Relaxed surfaces of TiPt2O6 (P321)

Miller indices refer to the conventional cell with roughly a = 8.6 Å, c = 4.4 Å. A slab's termination, or an adsorbate's site, needn't be the most stable one. Unless it was free, the lattice is the bulk crystal's, which may come from another functional.

A (11-21) slab (72 O, 24 Pt and 12 Ti atoms), relaxed in r2SCAN+U with the first 43 atoms held:
108
Lattice="9.6899 0 0 -1.82 9.5174 0 0 0 26.9482" pbc="T T F"
Ti 6.879 0.507 11.228
O 2.425 1.784 11.43
O 8.491 4.908 11.351
O 4.513 8.192 11.506
Pt 6.697 4.031 11.673
Pt 2.701 7.335 11.673
Pt 0.685 0.828 11.801
O 4.83 3.31 11.942
O 0.927 6.408 11.871
O 8.548 0.012 12.097
Pt 4.252 1.394 12.189
Pt 0.571 4.438 12.189
Pt 6.269 7.581 12.314
O 5.799 5.631 12.517
O 1.857 9 12.452
O -0.01 2.54 12.596
Ti 4.033 4.878 12.745
O 6.079 0.995 12.934
O 8.136 7.106 12.941
O 2.344 3.984 13.034
O 3.313 6.537 13.425
O 7.198 3.419 13.523
O 1.209 0.069 13.601
O 3.434 1.601 14.031
O -0.165 4.765 14.034
O 5.489 8.02 14.12
Ti 8.895 2.945 14.314
Ti 1.188 9.249 14.262
O 0.818 7.346 14.437
O 4.442 4.222 14.517
O 8.35 1.113 14.593
Pt 6.538 0.256 14.76
Pt -0.976 6.47 14.76
Pt 2.701 3.267 14.888
O 6.846 5.749 15.029
O 2.944 8.846 14.958
O 0.875 2.451 15.184
Pt 6.269 3.833 15.275
Pt 2.588 6.877 15.275
Pt 0.415 0.502 15.4
O 5.694 1.921 15.538
O 7.815 8.07 15.604
O 2.006 4.979 15.683
O 1.285 7.825 7.414
O 5.021 4.503 7.465
O 3.611 9.442 7.737
O 7.195 6.277 7.81
O 1.39 3.177 7.972
Ti 6.719 4.576 8.135
O 6.562 2.425 8.206
Ti 2.964 7.786 8.207
O -1.429 8.835 8.3
O 2.531 5.72 8.393
O 8.621 3.909 8.542
Pt 4.793 1.536 8.616
O 2.858 0.811 8.702
Pt 0.723 4.864 8.681
Pt 6.652 7.89 8.746
O 4.699 7.033 8.76
Pt 0.357 8.423 9.042
Pt 8.25 2.038 9.166
Pt 4.243 5.104 9.196
Ti 2.053 2.362 9.442
O 3.811 3.154 9.448
O -0.2 6.534 9.366
O 7.697 0.113 9.538
O 6.13 4.644 9.878
O 2.225 8.094 9.875
O 0.351 1.565 9.981
O 1.351 4.072 10.379
O 5.159 0.981 10.455
O 6.995 7.075 10.535
O -0.477 8.691 10.919
O 7.505 2.342 10.984
O 3.489 5.608 11.029
Ti -0.797 6.852 11.172
Ti 6.082 7.288 15.81
O 2.256 0.035 16.032
O 8.083 3.438 16.012
O 4.362 6.413 16.029
O 5.326 8.989 16.492
O 3.263 2.456 16.628
O -0.411 5.887 16.567
O 5.462 4.01 17.093
O 1.888 7.201 17.1
O 9.329 0.936 17.176
O 4.679 0.22 17.604
Ti 5.14 2.143 17.566
Ti 1.265 5.405 17.612
O 6.451 6.655 17.589
O 0.671 3.573 17.667
Pt 1.027 8.909 17.797
Pt 8.588 2.741 17.875
Pt 4.692 5.73 17.897
O 6.847 1.704 18.185
Pt 8.304 6.187 18.269
O -0.801 8.195 18.332
Pt 4.682 9.135 18.349
Pt 2.45 2.862 18.368
O 2.932 4.846 18.375
O 7.748 4.375 18.605
O 2 0.935 18.725
O 4.077 7.35 18.793
Ti -0.016 0.313 18.873
O 4.238 2.537 19.079
O 0.386 5.978 19.07
O 6.347 8.894 19.315
O -0.345 1.99 19.555

A (01-11) slab (54 O, 18 Pt and 9 Ti atoms), relaxed in r2SCAN+U with the first 33 atoms held:
81
Lattice="8.6228 0 0 -4.3114 8.6779 0 0 0 26.0954" pbc="T T F"
O 4.165 4.719 11.137
O -1.439 4.593 11.229
O 1.354 4.72 11.154
Pt 1.497 6.734 11.196
O 5.771 0.078 11.251
O -1.314 8.538 11.38
O -4.245 8.633 11.446
Ti 4.311 1.216 11.85
Pt 7.244 1.323 11.831
O 5.672 2.501 12.327
O 2.884 2.402 12.386
O 0.085 2.575 12.424
Ti 0 4.504 12.516
Pt 5.629 4.504 12.516
O 0.085 6.432 12.609
O 2.884 6.605 12.647
O -2.951 6.506 12.706
Pt -1.379 7.685 13.202
Ti 4.311 7.791 13.183
O 4.378 0.374 13.587
O 7.309 0.469 13.653
O 1.46 0.251 13.782
Pt 1.497 2.273 13.837
O -1.439 4.414 13.804
O 1.354 4.287 13.879
O 4.165 4.288 13.895
Pt 2.758 5.629 14.418
O 4.165 6.971 14.941
Pt 5.808 0.308 15
O -1.439 6.844 15.033
O 1.354 6.972 14.958
O 5.771 2.33 15.055
O 2.997 2.112 15.183
O 1.161 3.027 7.154
O 1.607 6.721 7.308
O 7.126 2.173 7.476
O -0.709 5.9 7.522
O 4.299 6.416 7.659
Pt 1.166 4.929 7.767
Pt 2.997 7.792 8.124
Ti -0.106 7.672 8.214
O 5.635 0.259 8.44
Ti 0.109 2.212 8.368
O -1.51 8.642 8.516
O 0.199 0.286 8.577
Pt 5.722 2.194 8.824
O 2.905 4.268 8.759
O 5.771 4.188 8.854
O 0.049 4.028 9.074
Ti 4.389 5.47 9.202
Pt -1.329 5.367 9.429
O 0.072 6.785 9.833
O 2.983 6.819 9.844
O -2.826 6.636 9.94
O 1.381 2.003 9.958
O 7.297 2.112 10.009
Pt -2.794 8.672 10.021
O 4.136 2.012 10.072
Pt 2.756 3.366 10.591
O 0.126 2.2 15.306
Pt -1.311 3.562 15.614
Ti 4.444 3.445 15.797
O 2.941 4.701 16.14
O 0.049 4.864 16.123
O 5.748 4.736 16.19
Pt -2.983 6.738 16.348
O 4.418 0.018 16.412
O 6.998 0.347 16.543
Ti -0.091 6.796 16.467
O 1.291 0.013 16.673
Pt 2.881 1.204 16.893
Ti -0.144 1.421 17.221
O 4.179 2.603 17.375
Pt 1.487 4.335 17.375
O -1.093 2.938 17.481
O 1.446 6.34 17.627
O -1.475 6.736 17.617
O 1.544 2.399 17.669
O 4.25 6.316 17.699
Pt 2.992 7.645 17.941
O 8.158 0.45 18.775

A (10-11) slab (54 O, 18 Pt and 9 Ti atoms), relaxed in r2SCAN+U with the first 27 atoms held:
81
Lattice="8.6228 0 0 4.3114 8.6779 0 0 0 25.6049" pbc="T T F"
O 5.625 7.992 11.154
Pt 1.379 1.323 11.282
O 11.474 7.774 11.283
O 8.556 8.005 11.269
Ti 4.311 1.255 11.366
O 10.062 3.332 11.426
O 4.457 3.191 11.493
O 7.269 3.205 11.502
Pt 2.993 4.504 11.967
Ti 8.623 4.504 11.967
O 4.457 5.816 12.442
O 7.269 5.802 12.433
O 10.062 5.675 12.508
Ti 4.311 7.752 12.569
O 8.556 1.002 12.666
O 2.852 1.233 12.652
Pt 10.002 7.685 12.653
O 5.625 1.015 12.781
Pt 7.126 2.273 13.288
O 8.537 3.657 13.703
O 2.951 3.706 13.814
O 5.739 3.607 13.873
Pt 5.865 5.629 13.869
O 11.573 7.553 13.925
O 5.739 7.652 13.866
O 8.537 7.602 14.036
Pt 2.815 0.308 14.451
O 4.251 0.839 7.301
O 1.591 1.252 7.331
O 8.829 6.038 7.254
O 5.362 6.335 7.263
O 2.836 5.441 7.492
O 7.818 0.554 7.619
Ti 8.618 7.714 7.842
Pt 5.312 8.215 7.849
Pt 3.103 2.191 8.119
Ti 8.557 2.326 8.272
O 4.588 3.472 8.539
O 10.056 3.451 8.493
Ti 4.343 5.421 8.488
O 7.2 3.345 8.576
Pt 10.041 5.436 8.813
O 7.068 7.627 8.828
O 10.039 7.446 9.002
O 4.192 7.286 9.139
Pt 11.499 8.664 9.528
O 8.586 1.398 9.907
O 5.725 1.318 10.005
O 2.906 1.434 9.973
Pt 5.88 3.34 10.047
O 5.76 5.345 9.985
O 2.973 5.167 10.077
O 8.518 5.331 10.211
Pt 7.1 6.693 10.638
O 7.132 1.405 15.1
O 1.338 1.587 15.088
O 4.184 1.615 15.113
Ti 4.328 3.533 15.119
Pt 10.031 3.589 15.094
O 7.321 5.49 15.246
O 4.466 5.479 15.318
O 10.122 5.609 15.329
Pt 11.674 6.852 15.802
Ti 8.709 6.798 15.976
O 4.419 8.212 15.973
O 7.256 8.058 16.271
O 10.116 7.993 16.42
Pt 5.672 1.319 16.481
Ti 8.456 1.377 16.487
O 8.658 3.284 16.497
O 5.598 3.306 16.594
O 2.78 3.512 16.572
Pt 7.159 4.547 17
Pt 5.493 7.37 17.353
O 8.468 5.889 17.523
Pt 2.716 1.921 17.683
O 3.637 6.709 17.708
O 7.188 1.31 17.751
O 1.258 0.77 17.917
O 5.89 5.65 17.858
O 4.433 1.425 17.995

A (30-32) slab (126 O, 42 Pt and 21 Ti atoms), relaxed in r2SCAN+U:
189
Lattice="8.6228 0 0 0 19.9731 0 0 0 27.2987" pbc="T T F"
O 2.856 5.953 7.437
O 2.952 19.474 7.416
O 1.69 14.948 8.231
O 1.481 1.785 8.34
O 4.169 8.208 8.408
O 7.406 1.46 8.476
O 4.338 1.667 8.502
O 1.429 8.241 8.47
O 4.221 15.059 8.531
Ti 4.167 6.437 8.632
Pt 1.469 19.764 8.696
Ti 4.224 19.875 8.671
Pt 2.976 3.034 8.805
Ti 8.446 2.951 8.828
O 1.367 4.273 8.8
Pt 1.458 6.323 8.781
Pt 2.841 16.426 8.792
O 1.32 17.754 8.803
O 7.225 4.248 8.895
O 4.488 4.382 8.871
Pt 2.852 9.573 8.871
O 4.217 10.92 8.89
Pt 1.615 13.215 8.917
O 7.136 10.727 8.976
O 1.438 11.069 8.974
O 4.285 17.787 9.015
O 7.11 17.331 9.064
O 8.472 12.977 9.648
O 5.8 6.368 9.758
O 5.809 13.078 9.9
O 5.732 19.613 9.921
O 8.55 19.627 10.006
O 2.98 6.303 10.094
O 8.551 6.4 10.091
Ti 8.524 10.959 10.102
O 3.103 12.946 10.135
O 2.872 19.904 10.061
Pt 5.661 11.053 10.229
Ti 4.496 14.4 10.182
Ti 8.483 17.693 10.16
Pt 5.864 4.411 10.297
Pt 7.115 7.782 10.3
Pt 7.152 0.992 10.388
Pt 7.34 14.382 10.368
Pt 5.708 17.654 10.413
O 5.584 9.08 10.528
O 0.196 15.732 10.508
O 8.546 2.447 10.616
O 8.588 9.12 10.625
O 2.986 15.679 10.62
O 5.744 2.425 10.741
O 2.902 2.499 10.687
O 2.813 8.884 10.732
O 5.796 15.666 10.765
O 1.433 17.822 11.548
O 7.191 11.259 11.571
O 1.445 4.611 11.659
O 1.301 11.117 11.689
O 4.212 11.078 11.684
O 7.305 17.735 11.685
O 4.428 4.499 11.756
O 7.262 4.508 11.808
O 4.213 17.849 11.784
Ti 8.603 5.85 11.937
Pt 2.792 19.244 11.941
Pt 1.376 2.631 11.97
Pt 2.975 5.869 12.024
Ti 4.334 9.223 12.001
Pt 2.805 12.451 12.047
Pt 1.555 15.859 11.971
Ti 4.379 2.602 12.058
Pt 1.361 9.145 12.057
O 1.302 0.632 12.219
O 4.443 7.247 12.217
O 4.231 13.881 12.165
O 4.233 0.663 12.283
O 1.412 7.119 12.309
O 7.272 7.226 12.277
O 1.365 13.854 12.296
O 7.191 13.908 12.344
O 7.129 0.446 12.369
O 2.851 2.786 13.309
O 2.94 9.253 13.332
O 5.753 9.321 13.26
O 8.578 2.57 13.411
O 0.142 15.94 13.399
O 2.944 15.969 13.444
O 5.748 16.072 13.359
O 5.624 2.617 13.506
O 8.568 9.326 13.458
Pt 7.16 10.744 13.537
Ti 8.598 0.632 13.597
Pt 5.851 7.338 13.649
Pt 5.647 14.066 13.563
Ti 4.319 17.324 13.649
Pt 7.322 17.324 13.649
Pt 5.647 0.609 13.736
Ti 8.598 14.043 13.702
Pt 7.16 3.931 13.761
O 8.568 5.349 13.841
O 5.624 12.058 13.792
O 8.578 12.105 13.888
O 5.748 18.577 13.939
O 0.142 18.708 13.899
O 2.944 18.68 13.855
O 2.94 5.422 13.966
O 5.753 5.354 14.039
O 2.851 11.889 13.99
O 7.129 14.23 14.93
O 1.365 0.821 15.003
O 7.191 0.768 14.954
O 7.272 7.45 15.022
O 1.412 7.557 14.99
O 4.233 14.013 15.016
O 4.231 0.794 15.134
O 4.443 7.428 15.082
O 1.302 14.043 15.08
Pt 1.361 5.53 15.242
Ti 4.379 12.074 15.241
Pt 2.805 2.224 15.252
Ti 4.334 5.452 15.298
Pt 2.975 8.807 15.274
Pt 1.376 12.044 15.329
Pt 1.555 18.79 15.328
Ti 8.603 8.825 15.362
Pt 2.792 15.405 15.358
O 4.428 10.176 15.543
O 7.262 10.167 15.491
O 4.213 16.8 15.515
O 1.301 3.558 15.61
O 4.212 3.597 15.615
O 1.445 10.064 15.64
O 7.305 16.913 15.614
O 7.191 3.416 15.728
O 1.433 16.826 15.75
O 5.796 18.983 16.534
O 2.813 5.791 16.567
O 2.902 12.176 16.611
O 5.744 12.25 16.558
O 8.588 5.555 16.674
O 8.546 12.228 16.682
O 2.986 18.97 16.679
O 5.584 5.595 16.77
O 0.196 18.916 16.79
Pt 7.34 0.293 16.931
Pt 7.152 13.684 16.91
Pt 5.708 16.994 16.886
Pt 7.115 6.894 16.999
Pt 5.864 10.264 17.002
Ti 4.496 0.275 17.117
Pt 5.661 3.623 17.069
Ti 8.483 16.955 17.139
O 3.103 1.729 17.164
Ti 8.524 3.716 17.196
O 8.551 8.276 17.208
O 2.98 8.373 17.204
O 2.872 14.745 17.238
O 8.55 15.021 17.292
O 5.809 1.597 17.398
O 5.732 15.035 17.377
O 5.8 8.308 17.54
O 8.472 1.699 17.651
O 7.11 17.317 18.235
O 1.438 3.606 18.325
O 7.136 3.949 18.322
O 4.285 16.861 18.284
Pt 1.615 1.46 18.382
O 4.217 3.756 18.409
Pt 2.852 5.102 18.428
O 4.488 10.293 18.428
O 7.225 10.427 18.403
Pt 1.458 8.352 18.517
O 1.367 10.403 18.499
Pt 2.976 11.642 18.493
Ti 8.446 11.724 18.471
O 1.32 16.895 18.496
Pt 2.841 18.222 18.507
Ti 4.224 14.774 18.628
Pt 1.469 14.884 18.602
Ti 4.167 8.238 18.667
O 1.429 6.434 18.829
O 4.338 13.009 18.797
O 7.406 13.215 18.822
O 4.221 19.589 18.767
O 4.169 6.467 18.891
O 1.481 12.891 18.959
O 1.69 19.7 19.068
O 2.856 8.722 19.861
O 2.952 15.175 19.883

A (12-31) slab (90 O, 30 Pt and 15 Ti atoms), relaxed in r2SCAN+U with the first 51 atoms held:
135
Lattice="9.6899 0 0 -0.1966 12.3482 0 0 0 27.4573" pbc="T T F"
Pt 3.421 5.887 11.613
Ti 6.648 1.715 11.698
Pt 3.152 2.295 12.008
O 4.201 7.702 12.017
O 1.875 9.185 12.039
O 0.827 11.699 12.108
O 8.345 0.933 12.187
O 7.447 3.43 12.153
O 5.176 5.091 12.24
Pt 9.275 2.693 12.567
O 0.402 4.539 12.738
O 3.509 0.455 12.761
O 6.746 8.555 12.827
Pt 8.65 11.444 12.834
O 4.36 10.111 12.927
O 1.412 1.942 12.971
O 7.833 6.052 13.029
Ti 8.502 7.866 13.243
Pt 5.086 11.967 13.231
O 6.018 1.47 13.522
O 9.227 9.638 13.505
O 2.962 5.708 13.565
O 0.611 7.213 13.593
Ti 1.82 0.183 13.66
O 3.847 3.123 13.705
O 6.855 11.138 13.717
Pt 4.972 8.375 13.758
Pt 1.405 9.02 13.992
Ti 4.631 4.848 14.077
Pt 1.135 5.428 14.387
O 2.184 10.834 14.396
O -0.142 12.318 14.417
O 8.697 2.483 14.487
O 5.43 6.563 14.532
O 6.328 4.066 14.566
O 3.16 8.224 14.619
Pt 7.258 5.826 14.946
O 1.493 3.588 15.139
O 8.075 7.672 15.117
Pt 6.83 2.229 15.213
O 4.729 11.688 15.206
O 2.54 0.895 15.306
O 9.085 5.075 15.349
O 5.816 9.185 15.408
Pt 3.266 2.752 15.61
Ti 6.486 10.999 15.622
O 7.407 0.422 15.884
O 4.001 4.603 15.901
O 0.946 8.841 15.944
Ti 9.493 3.316 16.039
O 8.284 10.345 15.972
O 5.019 5.655 7.533
O 7.817 6.262 7.637
O 1.15 2.191 8.033
O 8.805 3.879 8.094
O 3.886 3.207 8.191
Pt 9.567 5.618 8.281
O 2.166 12.042 8.299
Pt 3.351 5.074 8.392
Ti 2.716 1.442 8.539
Ti 6.368 6.113 8.614
O 4.762 0.925 8.718
O 0.337 7.403 8.712
O 6.75 11.668 8.691
Pt 9.152 2.194 9.006
O 1.497 4.765 9.013
O 7.755 9.112 8.985
Pt 5.538 2.677 9.191
Ti 8.261 10.837 9.362
O 9.516 0.213 9.5
O 6.323 4.51 9.623
Pt 5.07 11.561 9.648
O 3.919 6.22 9.745
O 2.786 8.554 9.724
O 0.483 10.145 9.678
O 7.294 1.953 9.875
Pt 1.435 11.862 10.145
O 5.359 9.65 10.288
O 2.482 1.392 10.364
O 6.485 6.967 10.405
Pt 0.98 8.286 10.396
O 8.743 5.311 10.641
O 3.277 11.182 10.603
O 0.271 2.837 10.706
Ti 0.753 4.818 10.847
Pt 7.13 8.814 10.843
O 1.554 6.512 11.133
Ti 3.604 9.357 11.132
O 4.972 2.546 11.217
O 2.654 4.068 11.188
O 7.824 10.69 11.162
O 8.886 8.003 11.336
Pt 6.991 5.237 11.404
O 5.671 12.303 11.356
O 1.845 6.293 16.028
Pt 2.976 11.54 16.138
O 5.053 1.983 16.17
Pt 9.065 12.152 16.396
Ti 2.577 8.109 16.616
O 0.41 1.582 16.697
O 7.739 3.024 16.81
Pt 8.806 8.548 16.796
O 6.682 5.584 16.851
O 4.296 7.207 16.876
O 3.474 9.754 17.01
O 1.169 11.407 17.032
Pt 5.308 8.872 17.304
O 6.181 10.636 17.507
O 2.861 2.53 17.559
Pt 4.76 5.441 17.601
O 4.039 0.094 17.712
O 0.47 4.046 17.684
O 9.15 6.763 17.68
O 7.119 8.189 17.815
Pt 1.318 5.869 17.886
Ti 4.593 2.098 18.211
O 1.96 7.667 18.238
O 8.483 12.036 18.317
O 3.005 5.117 18.435
Ti 7.334 6.292 18.42
O 9.443 9.429 18.418
Pt 1.021 2.269 18.49
O 5.465 3.745 18.454
Ti 0.531 10.974 18.743
O 6.526 1.465 18.759
Pt 7.488 3.18 18.844
Pt 6.492 11.92 18.923
O 5.611 6.479 19.061
O 1.446 0.555 19.424
O 9.101 2.348 19.513
O 7.995 4.912 19.479
Pt 3.095 12.152 19.502
O 2.047 10.513 19.666
O 4 1.639 19.812
O 4.929 11.519 19.912

A (02-21) slab (72 O, 24 Pt and 12 Ti atoms), relaxed in r2SCAN+U with the first 45 atoms held:
108
Lattice="8.6228 0 0 -4.3114 11.5727 0 0 0 25.9966" pbc="T T F"
O 2.884 8.782 11.129
O 0.085 8.606 11.15
O -2.951 8.707 11.217
Ti 4.311 10.078 11.246
O 0.067 11.401 11.213
O 2.997 11.513 11.245
Pt -1.379 9.984 11.299
O -2.852 11.35 11.438
Ti 0 6.754 11.697
Pt 5.629 6.754 11.697
O 5.771 2.158 11.956
O 2.997 1.995 12.149
Ti 4.311 3.43 12.148
Pt 7.244 3.525 12.095
O 0.067 2.107 12.181
O 5.672 4.801 12.176
O 0.085 4.902 12.244
O 2.884 4.726 12.265
Pt 5.808 0.231 12.569
O -1.439 7.093 12.942
O 1.354 6.997 13.055
O 4.165 7.004 13.07
Pt 2.758 8.443 13.123
O 1.354 9.888 13.191
O 4.165 9.881 13.176
O -1.439 9.792 13.304
Pt 1.497 5.081 13.677
O 4.397 0.41 14.003
O 7.195 0.586 13.982
O 1.361 0.511 14.07
Ti 0 1.882 14.098
O 4.378 3.206 14.065
O 7.309 3.317 14.097
Pt 2.933 1.788 14.151
O 1.46 3.154 14.29
Pt -2.993 10.131 14.549
Ti 0 10.131 14.549
O 5.771 5.535 14.809
Pt -1.379 6.902 14.948
O 2.997 5.372 15.002
O 0.067 5.484 15.033
Ti 4.311 6.808 15
O -2.951 8.178 15.029
O 2.884 8.104 15.117
O 0.085 8.279 15.096
O 1.603 0.242 7.291
O 4.158 0.323 7.422
O 1.373 3.002 7.355
Pt 2.782 1.761 7.586
O 7.108 2.947 7.634
O 4.173 3.093 7.562
Pt -2.721 10.09 8.113
O -0.043 5.31 8.167
O 3.008 5.332 8.323
O 5.727 5.402 8.282
O -2.857 8.03 8.335
O 0.066 8.035 8.37
O 2.937 8.05 8.419
Ti 0.012 3.501 8.499
Pt -1.296 6.677 8.513
Ti 4.194 6.756 8.51
Pt 5.651 3.411 8.847
O 1.559 10.332 9.018
Ti 4.492 0.035 9.137
Pt 7.311 0.226 9.28
O 0.135 1.561 9.348
O -1.173 10.108 9.338
O 4.299 10.292 9.274
O 5.729 1.483 9.363
O 2.912 1.27 9.503
Pt 1.486 8.383 9.672
O 1.378 3.603 10.068
O 7.223 3.741 10.071
O 4.179 3.656 10.243
Pt 2.765 5.046 10.254
O 1.322 6.481 10.318
O -1.493 6.422 10.448
O 4.166 6.517 10.365
Pt 1.489 1.731 10.796
Pt 5.78 3.604 15.447
O -1.461 10.445 15.813
O 1.381 10.358 15.905
O 4.194 10.421 15.91
Pt 7.072 0.285 15.995
O -0.168 1.726 16.045
O 2.857 1.491 16.117
O 5.699 1.743 16.222
Pt 1.52 8.445 16.598
O 4.308 3.693 16.831
O 4.369 6.144 16.806
O 7.073 4.061 16.855
Pt 2.756 5.059 16.934
Ti -0.317 5.305 16.852
O -1.547 6.83 16.989
O 1.137 3.948 17.22
O 1.382 6.493 17.275
Pt 1.338 1.957 17.376
Ti 4.14 1.826 17.483
Pt 5.095 7.685 17.647
Pt -1.201 10.29 17.815
Ti 4.272 10.366 17.768
O 1.482 0.019 17.916
O 4.457 0.112 17.925
O 3.285 8.668 17.885
O 7.316 0.027 17.982
O 0.158 8.917 17.971
O -2.757 9.229 18.498
O 2.812 2.398 18.624
